Relaxed structures: amorphous Ba40Al35Si25 oxide

A learned potential made each cell by melting and quenching, and DFT then relaxed it at 0 K.

A cell of the glass, with its volume free (Al14Ba16O57Si10), relaxed in r2SCAN+rVV10:
97
Lattice="11.5161 0 0 0 11.5161 0 0 0 11.5161" pbc="T T T"
O 1.231 5.19 0.002
Al 0.416 1.716 0.216
O 8.778 0.453 0.36
O 8.038 3.145 0.436
Ba 3.152 3.447 0.524
Al 10.291 8.6 0.545
Al 6.914 4.457 0.66
O 2.209 7.854 0.865
O 10.699 2.53 1.15
O 8.905 7.703 1.134
O 1.776 1.323 1.235
Al 9.042 1.985 1.21
O 6.343 9.21 1.249
Ba 6.204 0.387 1.422
Ba 10.352 5.285 1.39
O 5.354 4.747 1.51
O 0.064 9.26 1.625
O 7.864 5.174 2.068
Ba 4.565 7.335 2.078
Al 7.753 8.625 2.111
Si 1.285 8.317 2.156
O 8.681 1.384 2.814
O 8.92 9.744 2.751
O 2.405 9.263 2.936
O 5.559 2.563 3.026
Si 5.094 4.107 3.018
O 0.719 7.089 3.01
O 3.536 4.354 3.282
O 7.019 7.452 3.254
Si 7.438 5.892 3.43
Al 8.65 11.27 3.51
Ba 11.438 1.886 3.685
O 6.943 11.133 3.881
O 6.075 5.107 3.975
O 10.569 4.32 4.082
Ba 10.484 8.44 4.469
Si 3.04 9.063 4.49
O 8.535 5.896 4.62
O 3.632 7.561 4.561
O 4.266 10.14 4.551
O 9.898 11.384 4.733
Ba 3.626 1.555 4.755
Ba 1.747 5.306 4.98
Al 5.894 10.575 5.139
Ba 7.356 2.292 5.161
O 1.503 2.808 5.293
Si 9.826 5.035 5.341
O 1.775 9.393 5.473
O 5.21 3.311 6.016
O 10.756 6.237 5.963
O 5.697 0.447 6.13
O 6.516 9.215 6.139
Ba 5.553 6.606 6.245
Al 9.88 11.121 6.443
O 9.183 4.061 6.468
O 9.19 9.48 6.673
O 2.611 0.332 6.819
Al 1.569 10.475 6.874
O 8.607 0.709 7.054
O 11.476 11.104 7.059
Si 7.716 9.091 7.239
O 3.399 4.608 7.332
Si 4.709 3.653 7.478
Ba 1.214 2.257 7.647
O 3.492 7.201 7.786
O 7.695 7.655 7.942
Ba 4.575 11.094 8.135
O 5.881 4.577 8.259
O 2.177 9.572 8.291
O 7.371 10.259 8.426
Si 7.976 0.281 8.483
O 4.371 2.4 8.494
Ba 10.579 6.93 8.494
O 1.156 5.017 8.649
Al 2.794 5.698 8.637
Si 3.03 8.318 8.889
Ba 8.436 3.623 9.017
O 6.847 1.255 9.098
O 9.326 0.345 9.38
O 1.947 7.333 9.64
O 4.215 8.9 9.811
Al 5.364 1.904 9.886
O 10.293 4.795 10.027
Al 5.463 4.901 9.956
O 3.817 5.37 10.05
Al 0.455 4.375 10.128
O 0.921 2.704 10.373
Ba 6.918 8.268 10.445
O 4.547 0.694 10.815
O 5.674 3.347 10.794
O 6.796 5.658 10.819
O 9.605 9.674 10.844
Si 9.794 11.273 10.83
O 11.342 0.18 11.065
Al 1.329 6.896 11.2
O 11.198 7.417 11.166
Ba 2.426 10.692 11.476

A cell of the glass, with its volume free (Al14Ba16O57Si10), relaxed in r2SCAN+rVV10:
97
Lattice="11.4925 0 0 0 11.4925 0 0 0 11.4925" pbc="T T T"
Ba 3.719 1.382 0.082
O 6.007 2.953 0.221
Si 9.132 7.519 0.223
Si 0.515 0.575 0.428
O 3.272 10.221 0.408
O 11.455 10.525 0.428
O 3.24 5.746 0.651
O 7.66 7.103 0.702
Al 0.398 6.626 0.769
O 7.911 0.878 0.943
O 10.737 1.561 0.855
Si 2.29 4.431 0.977
O 10.313 7.205 1.32
O 4.537 8.051 1.415
Al 6.996 2.267 1.478
O 0.83 5.022 1.505
Ba 5.996 5.512 1.511
O 1.483 7.789 1.498
O 1.611 0.782 1.585
Si 4.192 9.679 1.604
Al 9.43 0.799 1.746
Al 3.066 7.13 1.745
O 5.503 10.633 1.706
O 8.205 3.542 1.898
O 2.986 3.664 2.259
Ba 7.549 9.296 2.327
O 9.687 10.851 2.733
O 5.943 2.164 2.852
O 3.492 9.651 3.103
Ba 0.959 9.965 3.112
O 3.073 6.331 3.3
O 9.328 1.731 3.373
Ba 0.759 2.51 3.374
Si 8.904 3.394 3.399
O 10.261 4.188 3.551
Al 3.48 4.662 3.65
O 5.166 4.657 3.951
Ba 4.85 0.204 4.101
Ba 0.249 6.235 4.088
O 6.883 7.526 4.065
Al 9.226 0.133 4.264
Al 6.049 3.193 4.301
O 7.768 3.546 4.538
O 7.618 11.193 4.749
O 2.389 4.079 4.884
Ba 4.522 7.777 4.866
O 1.696 0.503 5.164
O 10.601 11.318 5.318
O 9.586 6.748 5.391
Al 7.886 7.406 5.442
O 1.126 8.337 5.531
O 5.461 2.256 5.637
Si 0.354 0.671 6.037
O 11.341 2.215 5.968
O 8.063 8.925 6.279
Al 7.217 10.453 6.334
Si 2.211 4.672 6.405
O 2.844 6.183 6.415
O 5.413 10.161 6.371
O 0.606 4.807 6.639
Si 9.29 5.869 6.774
O 7.654 6.161 6.766
O 9.528 4.282 6.859
Al 2.038 7.714 6.879
Ba 10.539 9.203 7.002
Al 11.057 3.48 7.136
Ba 7.556 2.546 7.236
Ba 3.74 1.51 7.338
O 3.495 8.65 7.374
O 7.637 0.035 7.609
O 0.461 0.189 7.612
O 2.822 3.776 7.569
Si 4.745 9.638 7.828
O 10.069 6.634 7.956
O 1.171 7.453 8.348
O 10.936 2.659 8.694
O 5.874 8.898 8.71
O 4.139 10.868 8.705
Al 11.254 0.971 9.077
O 5.53 2.272 9.247
Ba 7.102 6.739 9.252
Al 11.12 7.121 9.337
Ba 2.93 5.461 9.469
O 10.996 8.886 9.616
O 9.939 11.491 9.749
O 7.756 3.7 9.762
Ba 2.084 9.586 9.844
Ba 6.985 11.196 9.941
Si 6.185 3.48 10.138
O 5.437 4.93 10.098
O 1.026 0.839 10.375
O 9.511 6.709 10.372
O 0.532 6.215 10.58
Al 10.29 10.045 10.674
Ba 10.073 3.941 10.919
O 2.219 3.499 11.185
O 8.967 9.166 11.434

A cell of the glass, with its volume free (Al14Ba16O57Si10), relaxed in r2SCAN+rVV10:
97
Lattice="11.7036 0 0 0 11.7036 0 0 0 11.7036" pbc="T T T"
Si 10.418 6.484 0.056
Al 4.442 8.041 0.136
O 10.707 11.032 0.178
Al 9.789 9.489 0.273
O 5.958 8.813 0.447
O 4.664 6.334 0.49
O 1.865 11.321 0.523
O 10.664 8.035 0.628
O 8.217 10.077 0.695
O 7.131 5.363 0.762
O 3.008 8.514 0.921
Ba 9.741 3.21 1.09
O 9.677 5.735 1.361
Al 2.682 10.117 1.432
Al 7.133 9.098 1.681
O 4.208 10.952 1.89
Al 8.07 6.203 1.987
O 8.246 7.891 2.19
O 2.576 5.288 2.43
Ba 11.639 0.09 2.548
O 3.898 1.831 2.54
Ba 5.881 3.496 2.456
Ba 0.719 6.95 2.495
O 6.312 0.846 2.661
O 1.486 9.697 2.736
Si 4.646 0.473 2.83
O 11.302 2.581 3.05
O 6.427 9.571 3.187
O 7.192 5.786 3.469
Ba 4.389 6.634 3.551
Ba 2.165 3.171 3.739
O 8.917 3.768 3.893
O 3.591 9.274 4.109
Si 2.172 10.048 4.178
Al 10.607 3.574 4.32
Al 5.206 9.842 4.361
O 2.116 11.635 4.385
O 4.921 11.612 4.418
Al 6.593 0.698 4.453
O 11.533 5.079 4.524
O 10.651 10.444 4.627
O 4.566 4.282 4.726
Al 8.03 4.999 4.804
Ba 8.297 8.612 4.787
O 11.015 7.859 4.864
O 6.221 2.238 5.122
O 1.342 9.389 5.433
Si 11.394 9.31 5.529
O 7.529 11.443 5.496
Al 10.862 6.273 5.646
O 9.105 6.055 5.697
O 5.73 8.857 5.706
Si 5.579 3.609 5.814
O 10.684 2.855 5.985
O 6.916 4.518 6.06
O 3.647 7.16 6.06
O 1.686 2.557 6.205
Ba 9.682 0.213 6.675
Si 4.636 8.206 6.756
Si 0.289 2.693 6.942
Ba 2.703 4.956 7.056
O 11.004 9.529 7.079
Ba 2.062 11.534 7.074
O 4.832 3.191 7.177
O 11.408 6.255 7.28
O 3.908 9.499 7.529
Ba 6.104 1.072 7.75
O 0.043 1.337 7.88
O 5.525 7.439 7.904
O 0.361 3.716 8.248
Ba 9.319 4.798 8.205
O 8.332 2.132 8.495
Ba 0.318 7.8 9.045
Al 4.399 9.934 9.193
O 3.156 5.909 9.31
Al 4.645 6.749 9.269
O 6.024 10.579 9.329
Al 0.204 2.345 9.394
O 9.741 0.235 9.508
O 3.3 11.235 9.645
O 0.555 10.904 9.689
Ba 7.447 8.361 9.821
Si 9.046 1.704 9.874
O 6.062 5.994 10.066
O 4.337 8.358 10.086
O 9.972 9.44 10.133
O 10.364 2.674 10.183
Si 10.745 10.884 10.241
O 1.489 1.8 10.384
O 9.591 6.494 10.366
Al 1.894 0.078 10.571
O 8.162 1.681 11.207
Si 5.791 5.313 11.531
Ba 6.235 0.035 11.646
O 5.17 3.84 11.627
Ba 2.551 4.577 11.556
O 0.171 5.79 11.657

A cell of the glass, with its volume free (Al14Ba16O57Si10), relaxed in r2SCAN+rVV10:
97
Lattice="11.6991 0 0 0 11.6991 0 0 0 11.6991" pbc="T T T"
O 11.138 8.815 0.047
O 6.147 5.264 0.637
O 5.004 7.845 0.73
Al 6.619 7.031 0.929
O 3.374 4.648 1.042
O 9.288 0.311 1.098
O 11.241 5.576 1.096
O 2.145 7.31 1.546
O 3.216 10.544 1.507
Ba 4.371 1.061 1.589
Ba 0.805 3.339 1.624
Ba 9.309 9.233 1.677
O 7.737 2.321 1.876
Al 4.898 4.858 1.874
Al 3.82 7.515 1.967
Al 0.689 6.493 2.117
Si 9.068 1.373 2.272
O 7.48 7.446 2.376
O 10.312 2.396 2.493
O 5.354 3.333 2.578
O 4.604 6.212 2.915
O 11.388 7.71 2.927
Si 2.908 10.084 3.029
Si 6.722 2.639 3.156
O 1.05 5.233 3.319
O 3.77 8.721 3.315
O 1.303 9.844 3.311
O 6.172 1.131 3.608
O 8.734 0.674 3.708
Ba 9.813 4.877 3.778
Si 0.184 8.826 4.007
O 3.402 11.327 3.968
O 10.525 9.738 4.175
O 7.463 3.509 4.261
Al 7.322 0.211 4.626
Ba 6.291 8.002 4.554
Ba 11.041 0.971 4.783
Ba 2.842 6.56 4.826
O 7.736 10.223 4.921
O 0.762 8.194 5.362
Al 9.392 9.813 5.504
Al 2.977 0.099 5.595
O 10.897 3.324 5.674
O 1.531 0.965 5.818
O 6.857 0.778 6.248
O 4.217 1.229 6.214
O 7.405 6.229 6.157
O 9.083 8.323 6.42
Ba 2.114 3.285 6.516
Ba 6.346 3.88 6.542
O 10.055 5.859 6.46
O 4.465 8.4 6.513
O 3.956 5.09 6.564
O 10.019 11.027 6.594
Si 8.748 6.789 6.82
O 2.834 10.488 6.757
Si 5.459 0.687 7.068
Al 10.449 4.191 7.086
Si 4.032 9.629 7.454
Ba 0.524 7.06 7.628
O 5.239 10.848 7.602
O 9.073 3.787 8.104
O 0.216 4.46 8.063
Ba 8.013 10.646 8.11
Ba 0.645 11.22 8.057
O 5.715 1.713 8.339
Ba 4.777 6.61 8.448
O 8.64 6.633 8.494
O 6.663 8.604 8.854
O 3.621 9.114 8.94
O 1.812 2.379 8.992
Al 8.446 4.981 9.205
O 0.235 8.909 9.213
O 6.716 4.961 9.268
Al 0.838 3.763 9.552
Al 7.987 7.87 9.665
O 9.367 8.955 9.743
Si 5.835 1.363 9.959
O 10.873 6.691 10.136
O 6.945 0.215 10.171
Al 2.593 1.362 10.228
O 4.401 4.418 10.3
Si 10.805 8.344 10.254
O 4.349 0.849 10.401
O 1.898 4.899 10.413
O 1.634 11.665 10.385
Ba 5.409 9.76 10.714
O 6.365 2.633 10.836
O 11.3 3.626 10.784
Al 6.076 4.373 10.775
Ba 9.058 2.082 10.911
O 8.941 4.793 10.859
Si 3.109 4.186 11.211
Al 10.613 5.275 11.193
O 7.535 7.627 11.293
Ba 1.88 9.335 11.326
O 2.707 2.59 11.525

A cell of the glass, with its volume free (Al14Ba16O57Si10), relaxed in r2SCAN+rVV10:
97
Lattice="11.7567 0 0 0 11.7567 0 0 0 11.7567" pbc="T T T"
O 11.135 3.519 0.043
Si 5.146 5.435 0.016
O 5.976 0.624 0.151
O 5.422 9.677 0.152
Si 9.949 2.398 0.346
O 6.265 4.311 0.547
Ba 2.288 4.091 0.812
Ba 7.759 8.496 0.794
Al 3.808 9.894 0.803
Ba 0.412 11.244 1.105
Al 4.539 1.008 1.221
O 4.324 5.83 1.395
O 9.687 10.199 1.844
O 3.67 11.383 1.768
O 9.55 2.583 1.92
O 3.375 8.643 1.906
Ba 8.001 0.46 1.977
Ba 10.447 5.389 1.972
Al 4.273 7.27 2.383
O 5.355 1.826 2.562
O 5.991 7.554 2.788
O 9.912 7.734 2.821
O 2.962 2.706 3.039
Si 10.325 9.29 3.045
Ba 6.371 4.827 3.195
O 0.139 9.648 3.244
O 0.625 0.883 3.301
O 0.481 3.921 3.414
O 6.948 10.219 3.396
Al 1.322 2.397 3.729
Si 4.307 2.122 3.766
O 8.717 5.06 3.799
O 3.572 6.691 3.898
Ba 2.586 10.314 3.922
Al 6.178 8.779 4.024
Ba 9.941 3.044 4.51
O 9.655 9.702 4.537
O 8.516 0.482 4.599
O 3.903 0.85 4.681
O 4.936 3.254 4.769
Al 8.01 10.282 4.841
O 4.623 8.939 4.871
Ba 9.227 6.999 5.346
Si 3.909 7.517 5.286
Ba 2.109 4.994 5.361
O 7.288 8.648 5.385
Ba 11.287 11.527 5.412
O 1.632 2.367 5.501
O 5.125 6.619 5.954
Al 2.923 1.335 6.091
Si 8.071 0.742 6.166
O 2.601 7.711 6.153
O 6.92 1.879 6.349
Al 5.449 2.852 6.441
O 7.582 10.978 6.494
O 2.176 11.55 6.451
O 10.007 4.788 6.592
O 9.403 1.134 6.994
O 6.032 4.39 7.073
O 4.013 2.169 7.171
O 0.773 5.357 7.416
Si 5.183 5.758 7.375
Ba 5.962 9.407 7.683
O 0.201 10.391 7.719
Si 10.984 5.208 7.802
O 3.666 5.464 7.781
Si 1.685 10.945 7.887
Ba 8.406 3.268 8.198
O 10.496 6.697 8.427
O 6.025 6.769 8.357
O 2.866 9.901 8.458
Ba 1.727 7.415 8.742
Ba 2.573 3.599 9.02
O 10.801 4.125 9.017
O 1.886 0.328 9.09
Ba 9.896 11.03 9.474
O 6.179 2.588 9.849
Al 6.992 6.481 9.799
O 8.346 7.587 9.848
O 4.741 11.646 9.808
O 7.601 4.9 9.898
Si 9.968 7.334 9.903
Al 3.076 11.008 9.87
O 7.434 10.468 9.997
O 10.721 8.708 10.186
O 1.188 5.238 10.545
Al 5.086 1.517 10.555
Al 11.292 4.772 10.575
O 4.101 4.789 10.771
Al 7.133 3.6 10.942
Al 6.051 10.897 10.869
O 10.263 6.155 11.025
O 8.609 2.734 11.222
O 6.008 6.728 11.251
O 2.623 10.207 11.308
O 3.749 1.905 11.643
O 10.392 0.893 11.694
